Relaxed surfaces of Ga4As4Be3ZnTe4 (P2221)

Miller indices refer to the conventional cell with roughly a = 11.4 Å, b = 11.4 Å, c = 5.7 Å. A slab's termination, or an adsorbate's site, needn't be the most stable one. Unless it was free, the lattice is the bulk crystal's, which may come from another functional.

A (110) slab (16 As, 12 Be, 16 Ga, 16 Te and 4 Zn atoms), relaxed in r2SCAN+rVV10:
64
Lattice="5.6891 0 0 0 16.1295 0 0 0 28.5777" pbc="T T F"
As 1.246 5.2 6.983
Te 1.277 0.924 7.074
As 1.371 9.084 7.059
Te 1.361 13.122 7.092
Zn 2.391 3.211 7.585
Ga 2.535 7.074 7.733
Be 2.476 15.131 7.739
Ga 2.644 10.953 7.806
Be 0.052 0.997 9.18
Ga 0.195 5.188 9.179
Ga 0.113 9.101 9.199
Be 0.013 13.066 9.182
Te 4.323 15.122 9.245
Te 4.328 3.007 9.309
As 4.357 7.108 9.339
As 4.487 11.17 9.302
Te 1.46 1.041 11.223
As 1.575 4.997 11.22
Te 1.499 13.174 11.156
Be 2.895 15.182 11.237
Be 2.809 3.1 11.251
Ga 2.907 7.058 11.335
As 1.483 9.057 11.256
Ga 3.033 10.983 11.291
Ga 0.06 5.216 13.101
Te 4.316 2.979 13.212
Ga 5.64 9.074 13.179
Te 4.314 15.224 13.212
Be 0.14 1.019 13.296
As 4.334 11.089 13.304
As 4.231 7.082 13.388
Zn 0.064 13.015 13.353
As 1.386 1.002 15.19
Zn 2.909 11.199 15.224
Be 2.985 7.066 15.282
As 1.49 13.126 15.274
Te 1.471 5.106 15.366
Te 1.47 8.99 15.365
Ga 2.795 15.14 15.398
Ga 2.905 2.869 15.477
Ga 0.063 1.027 17.243
Be 5.653 4.984 17.326
Be 0.051 9.032 17.341
Ga 0.188 13.231 17.286
As 4.327 15.158 17.322
As 4.42 3.088 17.357
Te 4.305 7.044 17.355
Te 4.344 11.041 17.421
As 1.512 0.977 19.239
Te 1.483 5.077 19.269
Te 1.478 9.092 19.332
As 1.642 13.044 19.276
Ga 3.039 2.896 19.398
Be 2.896 7.087 19.398
Be 2.858 11.148 19.395
Ga 2.957 15.114 19.378
Ga 5.379 1.01 20.845
Be 5.321 9.083 20.839
Ga 5.488 13.261 20.771
Zn 5.235 4.874 20.992
Te 4.122 7.16 21.504
Te 4.206 11.092 21.486
As 4.216 15.13 21.519
As 4.091 2.885 21.594

A (110) slab (16 As, 12 Be, 16 Ga, 16 Te and 4 Zn atoms), relaxed in r2SCAN+rVV10:
64
Lattice="5.6891 0 0 0 16.1295 0 0 0 28.5468" pbc="T T F"
Te 1.541 13.184 6.865
As 1.385 4.992 7.01
As 1.3 9.025 6.998
Te 1.353 1.07 7.117
Be 2.397 3.148 7.689
Ga 2.472 7.022 7.703
Ga 2.619 10.931 7.7
Be 2.542 15.208 7.654
Ga 0.045 5.2 8.998
Ga 5.641 9.036 9.065
Te 4.295 2.979 9.18
As 4.415 11.108 9.224
Zn 0.158 13.058 9.161
Te 4.345 15.225 9.191
Be 0.153 1.04 9.256
As 4.226 7.071 9.368
Zn 2.935 11.214 11.146
As 1.379 1.003 11.177
As 1.484 13.128 11.191
Te 1.444 5.103 11.324
Be 2.965 7.065 11.252
Te 1.465 9.005 11.296
Ga 2.798 15.138 11.382
Ga 2.89 2.88 11.459
Ga 0.066 1.031 13.242
Ga 0.177 13.228 13.22
As 4.425 3.085 13.324
Be 5.653 4.982 13.292
Te 4.327 7.049 13.283
Be 0.058 9.035 13.289
Te 4.346 11.04 13.346
As 4.333 15.157 13.3
As 1.488 0.973 15.247
Te 1.501 5.089 15.201
As 1.58 13.045 15.222
Ga 3.021 2.902 15.327
Be 2.903 7.094 15.258
Te 1.482 9.081 15.264
Be 2.808 11.147 15.255
Ga 2.911 15.099 15.304
Ga 0.046 13.25 17.087
Ga 5.643 0.991 17.165
Te 4.288 11.026 17.223
Te 4.31 7.125 17.251
Be 0.121 9.064 17.295
As 4.328 3.001 17.356
Zn 0.09 4.915 17.401
As 4.224 15.126 17.37
As 1.381 9.058 19.179
As 1.571 5.022 19.322
Be 2.998 15.09 19.291
Te 1.501 0.904 19.356
Zn 3.003 3.072 19.386
Te 1.45 13.151 19.367
Ga 2.796 7.093 19.482
Ga 2.889 10.929 19.548
Ga 5.463 5.199 20.847
Ga 5.317 9.107 20.844
Be 5.387 0.921 20.893
Be 5.241 12.981 20.858
Te 4.198 15.059 21.429
As 4.145 7.105 21.549
As 4.229 11.138 21.536
Te 4.385 2.945 21.682

A (021) slab (24 As, 18 Be, 24 Ga, 24 Te and 6 Zn atoms), relaxed in r2SCAN+rVV10 with the first 32 atoms held:
96
Lattice="11.4194 0 0 0 16.1004 0 0 0 24.5776" pbc="T T F"
As 8.533 1.984 11.155
Be 4.235 3.944 11.23
Te 2.957 10.067 11.245
As 2.887 13.974 11.24
Ga 4.044 0 11.269
Ga 9.968 0 11.269
As 2.887 2.127 11.298
Ga 10.07 3.884 11.252
Te 2.957 6.034 11.294
Te 8.462 6.013 11.273
Be 4.34 8.05 11.269
Zn 10.137 8.05 11.269
Te 8.462 10.087 11.265
Be 4.235 12.156 11.308
Ga 10.07 12.216 11.286
As 8.533 14.116 11.383
Ga 1.349 14.069 13.141
Te 5.71 4.088 13.217
Be 7.185 14.046 13.201
As 0 0.028 13.252
Ga 1.452 2.01 13.282
Ga 7.376 2.01 13.282
As 0 3.993 13.312
As 0 8.039 13.291
Te 5.71 8.04 13.289
Zn 1.283 10.06 13.282
Be 7.08 10.06 13.282
As 0 12.082 13.273
Te 5.71 12.081 13.274
Te 5.71 16.033 13.347
Ga 1.349 6.052 13.423
Be 7.185 6.075 13.363
Te 2.972 6.053 6.925
As 2.751 9.943 6.98
As 2.695 14.201 7.027
Te 8.344 1.918 7.099
Te 2.813 1.991 7.08
Te 8.333 6.108 7.099
As 8.45 14.031 7.054
As 8.286 10.124 7.163
Ga 3.667 12.073 7.528
Be 3.834 15.975 7.649
Be 3.948 4.035 7.672
Be 3.895 8.155 7.665
Zn 9.695 4.018 7.757
Ga 9.629 8.285 7.812
Ga 9.595 12.017 7.767
Ga 9.724 15.92 7.765
Ga 1.412 10.035 9.014
Zn 1.409 6.041 9.066
Be 7.192 10.05 9.15
Te 5.7 0.067 9.176
Be 7.086 6.044 9.208
Ga 1.527 14.066 9.174
Be 7.203 2.036 9.302
Ga 1.389 2.05 9.34
As 0.058 4.049 9.281
Te 5.722 4.004 9.267
As 0.067 8.038 9.25
Te 5.714 8.066 9.253
Te 5.692 12.017 9.305
As 0.057 12.086 9.262
Ga 7.363 14.068 9.254
As 0.087 16.067 9.344
As 8.618 5.991 15.083
Te 8.504 10.069 15.246
Te 8.521 14.091 15.246
As 2.896 1.882 15.295
As 2.929 6.139 15.338
Ga 10.096 7.934 15.313
Be 4.251 7.982 15.316
Te 2.921 14.101 15.33
Be 4.239 0.063 15.387
Ga 10.125 0.117 15.369
As 8.584 2.025 15.36
Ga 4.065 3.994 15.352
Ga 10.034 3.992 15.358
Te 2.969 10.065 15.361
Be 4.347 12.108 15.352
Zn 10.308 12.094 15.438
Be 6.892 1.94 16.737
Ga 6.952 6.055 16.741
Ga 1.009 1.99 16.835
Ga 1.037 6.042 16.84
Be 6.743 10.102 16.8
Be 6.743 14.127 16.796
Ga 0.875 10.098 17.012
Zn 0.875 14.062 17.031
Te 5.646 0.04 17.409
Te 5.658 12.111 17.435
As 11.203 0.061 17.53
Te 5.706 3.912 17.519
As 11.289 4.036 17.479
As 11.194 7.986 17.508
Te 5.579 8.101 17.465
As 11.192 12.05 17.702

A (201) slab (24 As, 18 Be, 24 Ga, 24 Te and 6 Zn atoms), relaxed in r2SCAN+rVV10 with the first 32 atoms held:
96
Lattice="11.3912 0 0 0 16.1204 0 0 0 24.6377" pbc="T T F"
Ga 2.76 5.05 11.16
As 1.484 7.135 11.245
Be 8.573 9.083 11.2
Te 7.14 15.04 11.211
Ga 8.631 1.131 11.271
As 1.381 3.012 11.294
As 7.132 3.012 11.294
Ga 8.631 4.893 11.318
Be 2.818 8.963 11.321
Te 1.516 11.072 11.294
Te 7.13 11.072 11.294
Be 2.818 13.181 11.267
As 1.484 15.008 11.343
Ga 2.76 0.974 11.428
Te 7.14 7.104 11.377
Be 8.573 13.06 11.388
Ga 0 6.88 13.141
Zn 5.696 2.916 13.207
Te 4.252 13.011 13.247
As 9.907 13.143 13.215
As 4.259 1.004 13.309
As 10.01 1.004 13.309
Ga 0 3.036 13.326
Be 5.696 7.09 13.35
Te 4.261 9.064 13.309
Te 9.876 9.064 13.309
Be 5.696 11.038 13.269
Ga 0 15.092 13.292
As 9.907 4.985 13.403
Te 4.252 5.117 13.371
Zn 5.696 15.212 13.411
Ga 0 11.248 13.478
As 7.042 6.998 6.925
Te 7.214 2.925 6.973
As 1.295 11.171 7.028
As 1.327 2.909 7.083
As 1.2 6.972 7.07
Te 1.389 15.08 7.091
Te 7.081 15.137 7.126
Te 6.959 11.091 7.162
Ga 2.273 9.057 7.619
Be 2.423 1.095 7.703
Ga 2.448 4.939 7.739
Ga 8.312 5.146 7.728
Be 2.412 12.97 7.733
Be 8.092 13.107 7.744
Be 8.331 0.968 7.784
Ga 8.228 8.858 7.779
Ga 0.004 10.924 9.045
Zn 5.753 6.921 9.051
Te 4.282 0.925 9.206
As 9.968 1.038 9.232
Ga 0.087 2.969 9.17
Ga 0.047 7.05 9.245
Be 5.717 15.072 9.177
Zn 5.785 3.098 9.279
As 4.305 5.012 9.258
Te 4.28 9.11 9.342
Be 5.679 11.113 9.286
Te 4.264 13.093 9.262
Te 9.877 13.083 9.313
As 10.076 5.014 9.35
As 9.948 9.004 9.434
Ga 0.074 15.26 9.374
As 1.555 3.115 15.239
Ga 2.841 1.024 15.262
Be 8.604 5.061 15.27
Te 1.537 7.058 15.309
Te 7.144 7.052 15.338
Te 7.103 11.039 15.273
Ga 8.652 13.227 15.333
As 1.462 15.1 15.269
As 7.149 15.115 15.348
Ga 8.677 0.859 15.394
Te 7.186 3.073 15.411
Be 2.849 4.947 15.404
Be 2.845 9.168 15.364
As 1.511 11.001 15.37
Be 8.549 9.074 15.453
Ga 2.841 13.075 15.598
Ga 11.181 2.81 16.789
Be 5.277 7.027 16.828
Ga 10.99 11.106 16.837
Be 5.322 3.042 16.875
Ga 10.876 7.297 16.894
Zn 5.381 14.934 16.935
Ga 11.068 15.074 16.867
Zn 5.144 11.246 17.016
Te 4.189 5.027 17.45
Te 4.178 1.103 17.545
Te 9.808 5.003 17.478
Te 4.057 8.935 17.469
As 9.633 9.199 17.452
As 9.829 13.105 17.504
As 9.896 0.958 17.564
As 3.988 13.171 17.699
